Relaxed surfaces of KSr3Ba12Ir8Ta8O48 (F-43m)

Miller indices refer to the conventional cell with roughly a = 16.2 Å. A slab's termination, or an adsorbate's site, needn't be the most stable one. Unless it was free, the lattice is the bulk crystal's, which may come from another functional.

A (100) slab (24 Ba, 16 Ir, 2 K, 96 O, 6 Sr and 16 Ta atoms), relaxed in r2SCAN with the first 80 atoms held:
160
Lattice="11.4216 0 0 0 11.4216 0 0 0 29.992" pbc="T T F"
O 4.32 1.44 11.94
O 7.101 1.44 11.94
O 1.416 1.47 11.936
O 10.006 1.47 11.936
O 1.389 4.28 11.933
O 10.032 4.28 11.933
O 1.389 7.141 11.933
O 10.032 7.141 11.933
O 1.416 9.951 11.936
O 4.32 9.982 11.94
O 7.101 9.982 11.94
O 10.006 9.951 11.936
Ir 2.855 0 11.958
Ir 8.567 0 11.958
Ta 0 2.841 11.968
Ta 5.711 2.857 11.959
O 4.322 4.272 11.978
O 7.099 4.272 11.978
Ir 2.855 5.711 11.958
Ir 8.567 5.711 11.958
O 4.322 7.149 11.978
O 7.099 7.149 11.978
Ta 0 8.58 11.968
Ta 5.711 8.565 11.959
O 0 2.886 13.938
O 5.711 2.884 13.942
O 0 8.536 13.938
O 5.711 8.538 13.942
K 0 0 13.977
O 2.886 0 14.016
Ba 5.711 0 13.994
O 8.536 0 14.016
Ba 2.838 2.838 13.977
Ba 8.583 2.838 13.977
Ba 0 5.711 13.96
O 2.884 5.711 14.013
Sr 5.711 5.711 13.977
O 8.538 5.711 14.013
Ba 2.838 8.583 13.977
Ba 8.583 8.583 13.977
Ta 2.841 0 15.986
Ta 8.58 0 15.986
O 1.47 1.416 16.018
O 4.28 1.389 16.022
O 7.141 1.389 16.022
O 9.951 1.416 16.018
Ir 0 2.855 15.996
Ir 5.711 2.855 15.997
O 1.44 4.32 16.014
O 4.272 4.322 15.976
O 7.149 4.322 15.976
O 9.982 4.32 16.014
Ta 2.857 5.711 15.995
Ta 8.565 5.711 15.995
O 1.44 7.101 16.014
O 4.272 7.099 15.976
O 7.149 7.099 15.976
O 9.982 7.101 16.014
Ir 0 8.567 15.996
Ir 5.711 8.567 15.997
O 1.47 10.006 16.018
O 4.28 10.032 16.022
O 7.141 10.032 16.022
O 9.951 10.006 16.018
Ba 0 0 17.991
O 2.891 0 17.986
Sr 5.711 0 18.015
O 8.53 0 17.986
Ba 2.867 2.843 18.015
O 5.711 2.819 18.044
Ba 8.554 2.843 18.015
O 0 2.881 18.05
Sr 0 5.711 18.015
O 2.83 5.711 17.981
Ba 5.711 5.711 18.04
O 8.591 5.711 17.981
O 0 8.541 18.05
Ba 2.867 8.578 18.015
O 5.711 8.602 18.044
Ba 8.554 8.578 18.015
O 1.479 1.387 7.93
O 9.943 1.387 7.93
O 1.434 4.33 7.948
O 4.23 4.325 7.929
O 7.192 4.325 7.929
O 9.987 4.33 7.948
O 1.434 7.092 7.948
O 4.23 7.097 7.929
O 7.192 7.097 7.929
O 9.987 7.092 7.948
O 1.479 10.034 7.93
O 9.943 10.034 7.93
Ta 2.874 0 8.049
Ta 8.547 0 8.049
O 4.276 1.38 7.96
O 7.146 1.38 7.96
Ir 0 2.848 7.956
Ir 5.711 2.864 7.964
Ta 2.827 5.711 8.043
Ta 8.595 5.711 8.043
Ir 0 8.573 7.956
Ir 5.711 8.558 7.964
O 4.276 10.042 7.96
O 7.146 10.042 7.96
Sr 5.711 0 9.805
Sr 0 5.711 9.843
Ba 0 0 9.883
O 2.89 0 9.918
O 8.532 0 9.918
O 5.711 2.82 9.932
O 0 2.915 9.923
Ba 2.847 2.859 9.872
Ba 8.574 2.859 9.872
O 2.814 5.711 9.916
Ba 5.711 5.711 9.851
O 8.607 5.711 9.916
O 0 8.507 9.923
Ba 2.847 8.562 9.872
O 5.711 8.602 9.932
Ba 8.574 8.562 9.872
Ir 2.848 0 20.083
Ir 8.573 0 20.083
O 1.39 1.449 20.078
O 4.315 1.427 20.054
O 7.106 1.427 20.054
O 10.032 1.449 20.078
Ta 0 2.87 20.075
Ta 5.711 2.87 20.1
O 4.287 4.232 20.08
O 7.135 4.232 20.08
O 1.39 4.278 20.057
O 10.032 4.278 20.057
Ir 2.848 5.711 20.092
Ir 8.574 5.711 20.092
O 1.39 7.144 20.057
O 10.032 7.144 20.057
O 4.287 7.19 20.08
O 7.135 7.19 20.08
Ta 0 8.552 20.075
Ta 5.711 8.552 20.1
O 1.39 9.972 20.078
O 4.315 9.995 20.054
O 7.106 9.995 20.054
O 10.032 9.972 20.078
Sr 0 0 21.773
Ba 5.711 0 21.973
O 0 2.834 22.033
O 5.711 2.761 22.035
Ba 2.868 2.878 22.013
Ba 8.553 2.878 22.013
Ba 0 5.711 22.025
K 5.711 5.711 22.036
Ba 2.868 8.543 22.013
Ba 8.553 8.543 22.013
O 0 8.587 22.033
O 5.711 8.66 22.035
O 2.763 0 22.126
O 8.658 0 22.126
O 2.739 5.711 22.123
O 8.683 5.711 22.123

A (100) slab (24 Ba, 16 Ir, 2 K, 96 O, 6 Sr and 16 Ta atoms), relaxed in r2SCAN with the first 80 atoms held:
160
Lattice="11.4216 0 0 0 11.4216 0 0 0 29.9934" pbc="T T F"
O 0 2.886 11.934
O 5.711 2.884 11.937
O 0 8.536 11.934
O 5.711 8.538 11.937
K 0 0 11.973
O 2.886 0 12.011
Ba 5.711 0 11.99
O 8.536 0 12.011
Ba 2.838 2.838 11.973
Ba 8.583 2.838 11.973
Ba 0 5.711 11.956
O 2.884 5.711 12.008
Sr 5.711 5.711 11.973
O 8.538 5.711 12.008
Ba 2.838 8.583 11.973
Ba 8.583 8.583 11.973
Ta 2.841 0 13.982
Ta 8.58 0 13.982
O 1.47 1.416 14.013
O 4.28 1.389 14.017
O 7.141 1.389 14.017
O 9.951 1.416 14.013
Ir 0 2.855 13.991
Ir 5.711 2.855 13.992
O 1.44 4.32 14.009
O 4.272 4.322 13.972
O 7.149 4.322 13.972
O 9.982 4.32 14.009
Ta 2.857 5.711 13.991
Ta 8.565 5.711 13.991
O 1.44 7.101 14.009
O 4.272 7.099 13.972
O 7.149 7.099 13.972
O 9.982 7.101 14.009
Ir 0 8.567 13.991
Ir 5.711 8.567 13.992
O 1.47 10.006 14.013
O 4.28 10.032 14.017
O 7.141 10.032 14.017
O 9.951 10.006 14.013
Ba 0 0 15.986
O 2.891 0 15.982
Sr 5.711 0 16.011
O 8.53 0 15.982
Ba 2.867 2.843 16.011
O 5.711 2.819 16.04
Ba 8.554 2.843 16.011
O 0 2.881 16.045
Sr 0 5.711 16.011
O 2.83 5.711 15.976
Ba 5.711 5.711 16.035
O 8.591 5.711 15.976
O 0 8.541 16.045
Ba 2.867 8.578 16.011
O 5.711 8.602 16.04
Ba 8.554 8.578 16.011
Ir 2.856 0 18.029
Ir 8.566 0 18.029
O 1.389 1.439 18.05
O 4.322 1.43 18.004
O 7.1 1.43 18.004
O 10.033 1.439 18.05
Ta 0 2.854 18.031
Ta 5.711 2.869 18.04
O 4.295 4.24 18.008
O 7.126 4.24 18.008
O 1.391 4.271 18.012
O 10.031 4.271 18.012
Ir 2.856 5.711 18.03
Ir 8.566 5.711 18.03
O 1.391 7.15 18.012
O 4.295 7.181 18.008
O 7.126 7.181 18.008
O 10.031 7.15 18.012
Ta 0 8.568 18.031
Ta 5.711 8.552 18.04
O 1.389 9.983 18.05
O 4.322 9.991 18.004
O 7.1 9.991 18.004
O 10.033 9.983 18.05
O 2.932 0 7.843
O 8.49 0 7.843
O 2.797 5.711 7.844
O 8.624 5.711 7.844
O 5.711 2.839 7.947
O 0 2.9 7.94
O 0 8.522 7.94
O 5.711 8.583 7.947
Ba 0 0 8.018
Ba 2.842 2.865 7.963
Ba 8.58 2.865 7.963
Ba 5.711 5.711 7.991
Ba 2.842 8.556 7.963
Ba 8.58 8.556 7.963
Sr 5.711 0 8.212
Sr 0 5.711 8.215
Ir 2.862 0 9.894
Ir 8.56 0 9.894
O 4.318 1.449 9.905
O 7.103 1.449 9.905
O 1.418 1.466 9.865
O 10.003 1.466 9.865
Ta 0 2.833 9.919
Ta 5.711 2.868 9.911
O 1.392 4.271 9.899
O 4.322 4.278 9.911
O 7.099 4.278 9.911
O 10.03 4.271 9.899
Ir 2.853 5.711 9.897
Ir 8.569 5.711 9.897
O 4.322 7.144 9.911
O 7.099 7.144 9.911
O 1.392 7.15 9.899
O 10.03 7.15 9.899
Ta 0 8.589 9.919
Ta 5.711 8.554 9.911
O 1.418 9.956 9.865
O 4.318 9.972 9.905
O 7.103 9.972 9.905
O 10.003 9.956 9.865
O 2.812 0 20.069
Ba 5.711 0 20.107
O 8.61 0 20.069
O 0 2.806 20.058
O 5.711 2.816 20.052
Ba 2.868 2.871 20.122
Ba 8.554 2.871 20.122
O 2.858 5.711 20.078
K 5.711 5.711 20.096
O 8.563 5.711 20.078
O 0 8.615 20.058
Ba 2.868 8.551 20.122
O 5.711 8.605 20.052
Ba 8.554 8.551 20.122
Sr 0 0 20.185
Ba 0 5.711 20.161
Ta 2.837 0 21.937
Ta 8.584 0 21.937
Ta 2.912 5.711 21.946
Ta 8.509 5.711 21.946
O 1.435 1.383 22.029
O 4.231 1.393 22.048
O 7.191 1.393 22.048
O 9.987 1.383 22.029
Ir 0 2.873 22.026
Ir 5.711 2.867 22.025
Ir 0 8.549 22.026
Ir 5.711 8.555 22.025
O 1.435 10.039 22.029
O 4.231 10.029 22.048
O 7.191 10.029 22.048
O 9.987 10.039 22.029
O 1.47 4.323 22.064
O 4.251 4.305 22.093
O 7.171 4.305 22.093
O 9.952 4.323 22.064
O 1.47 7.099 22.064
O 4.251 7.117 22.093
O 7.171 7.117 22.093
O 9.952 7.099 22.064

A (111) slab (24 Ba, 16 Ir, 2 K, 96 O, 6 Sr and 16 Ta atoms), relaxed in r2SCAN with the first 84 atoms held:
160
Lattice="11.4216 0 0 -5.7108 9.8914 0 0 0 34.4513" pbc="T T F"
Ir 0 0 12.562
Ir 5.711 -0.001 12.562
Ir -2.855 4.946 12.562
Ir 2.855 4.946 12.562
O 4.272 0.863 13.749
O 7.149 0.863 13.749
Ba 0 3.311 13.719
O 2.884 3.268 13.749
Sr 5.711 3.297 13.728
O 8.538 3.268 13.749
O -1.389 5.792 13.716
O 1.389 5.792 13.716
O 4.322 5.76 13.749
O 7.099 5.76 13.749
Ba -2.843 8.236 13.719
O 0 8.198 13.716
Ba 2.843 8.236 13.719
O 1.44 0.831 13.769
O 9.982 0.831 13.769
O 5.711 8.229 13.769
Ta 2.857 1.649 14.894
Ta 8.565 1.649 14.894
Ta 0 6.594 14.911
Ta 5.711 6.593 14.894
O 2.83 0.028 16.04
O 8.591 0.028 16.04
O 1.44 2.437 16.04
O 9.982 2.437 16.04
O 4.272 2.466 16.016
O 7.149 2.466 16.016
O 0 4.96 16.012
O 5.711 4.958 16.016
O -1.416 7.412 16.012
O 1.416 7.412 16.012
O 4.32 7.426 16.04
O 7.101 7.426 16.04
Sr 0 0 16.06
Ba -2.838 4.956 16.074
Ba 2.838 4.956 16.074
Ba 0 9.871 16.074
Ir 0 3.298 17.226
Ir 5.711 3.297 17.226
Ir -2.855 8.243 17.226
Ir 2.855 8.243 17.226
O 0 1.606 18.391
O 5.711 1.646 18.437
Ba 2.867 1.656 18.401
Ba 8.554 1.656 18.401
O -1.47 4.111 18.414
O 1.47 4.111 18.414
O 4.28 4.123 18.437
O 7.141 4.123 18.437
O -2.886 6.563 18.414
K 0 6.594 18.391
O 2.886 6.563 18.414
Ba 5.711 6.58 18.401
O -4.32 9.088 18.391
O -1.416 9.109 18.414
O 1.416 9.109 18.414
O 4.32 9.088 18.391
Ta 0 0 19.559
Ta -2.841 4.954 19.551
Ta 2.841 4.954 19.551
Ta 0 9.875 19.551
O 1.389 0.802 20.725
O 4.322 0.844 20.706
O 7.1 0.844 20.706
O 10.033 0.802 20.725
Ba 0 3.317 20.709
O 2.891 3.321 20.706
Sr 5.711 3.297 20.723
O 8.53 3.321 20.706
O -1.47 5.745 20.725
O 1.47 5.745 20.725
O 4.28 5.727 20.706
O 7.141 5.727 20.706
Ba -2.838 8.233 20.709
Ba 2.838 8.233 20.709
O 0 8.292 20.725
O 5.711 8.288 20.725
Ir 2.856 1.649 21.888
Ir 8.566 1.649 21.888
Ir 0 6.594 21.888
Ir 5.711 6.594 21.888
K 0 0.301 8.544
Ir 5.711 6.714 8.634
Ba 5.711 0.288 8.728
O 0 4.778 8.737
Ir 0 6.606 8.707
O -1.584 7.504 8.72
O 1.584 7.504 8.72
O -4.116 7.596 8.706
O 4.116 7.596 8.706
O 5.711 4.878 8.845
Ba 2.849 4.674 8.961
Ba 8.572 4.674 8.961
O -1.412 2.556 9.18
O 1.412 2.556 9.18
O 4.348 2.558 9.172
O 7.074 2.558 9.172
O -2.653 9.867 9.221
O 2.653 9.867 9.221
Ta 0 3.176 10.196
Ta -2.84 8.35 10.21
Ta 2.84 8.35 10.21
Ta 5.711 3.234 10.251
Ba 2.835 1.659 11.284
Ba 8.587 1.659 11.284
O -2.848 6.552 11.265
O 2.848 6.552 11.265
O 5.711 1.688 11.443
O -1.391 4.221 11.374
O 1.391 4.221 11.374
O 4.308 4.159 11.425
O 7.113 4.159 11.425
O -1.386 8.907 11.406
O 1.386 8.907 11.406
O -4.26 9.016 11.363
O 4.26 9.016 11.363
O 0 1.694 11.455
Ba 5.711 6.589 11.578
Sr 0 6.542 11.653
Ba -2.863 4.97 22.865
Ba 2.863 4.97 22.865
Ba 5.711 0.026 23.107
O -1.433 2.529 23.1
O 1.433 2.529 23.1
O 4.29 2.542 23.079
O 7.132 2.542 23.079
O -1.439 7.393 23.088
O 1.439 7.393 23.088
O 4.292 7.388 23.116
O 7.13 7.388 23.116
O -2.92 9.883 23.061
O 2.92 9.883 23.061
O 5.711 4.966 23.162
Sr 5.711 9.834 23.221
O 0 4.984 23.259
Ta 0 3.158 24.246
Ta 5.711 3.22 24.224
Ta -2.864 8.329 24.229
Ta 2.864 8.329 24.229
O 0 1.59 25.209
Sr 0 7.029 25.227
O 5.711 1.725 25.297
O -4.235 9.005 25.312
O -1.466 9.039 25.26
O 1.466 9.039 25.26
O 4.235 9.005 25.312
Ba 5.711 6.889 25.519
Ba 2.864 1.382 25.665
Ba 8.558 1.382 25.665
O 4.404 4.044 25.686
O 7.017 4.044 25.686
O -2.729 6.744 25.701
O 2.729 6.744 25.701
O -1.29 3.872 25.789
O 1.29 3.872 25.789
Ir -2.795 4.909 25.838
Ir 2.795 4.909 25.838

A (110) slab (24 Ba, 16 Ir, 2 K, 96 O, 6 Sr and 16 Ta atoms), relaxed in r2SCAN with the first 64 atoms held:
160
Lattice="11.4216 0 0 0 16.1525 0 0 0 27.207" pbc="T T F"
Ba 0 0.017 12.18
Sr 5.711 0 12.18
Ir 2.855 2.019 12.18
Ir 8.567 2.019 12.18
Sr 0 4.038 12.18
O 2.819 4.067 12.18
Ba 5.711 4.062 12.18
O 8.602 4.067 12.18
Ta 2.869 6.067 12.18
Ta 8.552 6.067 12.18
O 2.825 8.038 12.18
O 8.597 8.038 12.18
Ba 0 8.059 12.18
K 5.711 8.076 12.18
Ir 2.856 10.095 12.18
Ir 8.566 10.095 12.18
Sr 0 12.114 12.18
O 2.83 12.149 12.18
Ba 5.711 12.09 12.18
O 8.591 12.149 12.18
Ta 2.857 14.134 12.18
Ta 8.565 14.134 12.18
O 2.884 16.117 12.18
O 8.538 16.117 12.18
O 1.389 2.044 13.611
O 4.322 1.999 13.619
O 7.099 1.999 13.619
O 10.032 2.044 13.611
O 1.43 6.032 13.57
O 4.24 6.036 13.596
O 7.181 6.036 13.596
O 9.991 6.032 13.57
O 1.391 10.113 13.62
O 10.031 10.113 13.62
O 1.44 14.116 13.571
O 9.982 14.116 13.571
O 4.272 14.153 13.569
O 7.149 14.153 13.569
O 4.295 10.117 13.651
O 7.126 10.117 13.651
O 0 0.039 15.005
O 5.711 0.035 15.008
Ta 0 2.009 15.05
Ta 5.711 2.018 15.034
O 0 4.009 15
Ba 2.843 4.038 15.024
Ba 8.578 4.038 15.024
Ir 0 6.057 15.035
Ir 5.711 6.057 15.035
Ba 2.873 8.076 15.019
Ba 8.549 8.076 15.019
Ta 0 10.094 15.037
Ta 5.711 10.085 15.022
O 0 12.08 15.011
Ba 2.867 12.114 15.048
Ba 8.554 12.114 15.048
Ir 0 14.134 15.036
Ir 5.711 14.133 15.036
Ba 2.838 0 15.053
Ba 8.583 0 15.053
O 5.711 4.004 15.061
O 0 8.112 15.064
O 5.711 8.115 15.067
O 5.711 12.085 15.072
O 4.301 1.993 8.087
O 7.121 1.993 8.087
O 1.412 2.06 8.078
O 10.01 2.06 8.078
O 1.41 10.132 8.088
O 4.301 10.101 8.058
O 7.12 10.101 8.058
O 10.011 10.132 8.088
Ba 2.847 0.168 9.098
Ba 8.575 0.168 9.098
Ba 2.868 3.89 9.097
Ba 8.554 3.89 9.097
Ba 2.861 8.258 9.114
Ba 8.561 8.258 9.114
Ba 2.87 11.963 9.086
Ba 8.551 11.963 9.086
Ta 0 2.034 9.25
Ta 5.711 10.086 9.237
Ta 5.711 2.024 9.263
Ta 0 10.108 9.262
O 0 0.024 9.529
O 0 8.094 9.538
O 5.711 8.085 9.515
O 5.711 12.117 9.535
O 5.711 4.032 9.551
O 5.711 0.01 9.666
O 0 4.038 9.658
Ir 0 6.057 9.728
Ir 5.711 6.096 9.708
O 0 12.115 9.666
Ir 0 14.134 9.729
Ir 5.711 14.142 9.737
O 4.016 6.031 10.518
O 7.406 6.031 10.518
O 1.71 6.067 10.502
O 9.712 6.067 10.502
O 4.003 14.126 10.517
O 7.418 14.126 10.517
O 1.703 14.158 10.52
O 9.718 14.158 10.52
O 1.436 2.032 10.824
O 4.282 2.007 10.834
O 7.14 2.007 10.834
O 9.986 2.032 10.824
O 1.428 10.111 10.838
O 4.232 10.127 10.779
O 7.19 10.127 10.779
O 9.994 10.111 10.838
O 4.303 6.04 16.414
O 7.119 6.04 16.414
O 1.405 6.08 16.414
O 10.016 6.08 16.414
O 1.437 14.11 16.394
O 4.308 14.123 16.394
O 7.113 14.123 16.394
O 9.984 14.11 16.394
O 1.176 2.017 16.681
O 10.245 2.017 16.681
O 4.558 2.093 16.726
O 6.863 2.093 16.726
O 1.157 10.018 16.721
O 10.264 10.018 16.721
O 4.56 10.161 16.732
O 6.861 10.161 16.732
Ir 2.854 2.005 17.533
Ir 8.568 2.005 17.533
Ir 2.857 10.101 17.53
Ir 8.564 10.101 17.53
O 2.935 0 17.706
O 8.487 0 17.706
O 2.815 4.047 17.675
O 8.607 4.047 17.675
O 2.884 8.069 17.677
O 8.538 8.069 17.677
O 2.867 12.109 17.665
O 8.554 12.109 17.665
Sr 5.711 4.354 17.866
Sr 0 7.761 17.879
Sr 5.711 12.44 17.871
Ta 2.854 6.053 18
Ta 8.568 6.053 18
Ta 2.827 14.15 18.013
Ta 8.595 14.15 18.013
Ba 0 4.169 18.226
Ba 5.711 7.939 18.213
Ba 0 12.319 18.177
K 0 16.041 18.259
Ba 5.711 16.008 18.265
O 4.298 5.98 19.125
O 7.123 5.98 19.125
O 1.411 6.13 19.127
O 10.01 6.13 19.127
O 4.312 14.062 19.096
O 7.11 14.062 19.096
O 1.475 14.092 19.207
O 9.946 14.092 19.207
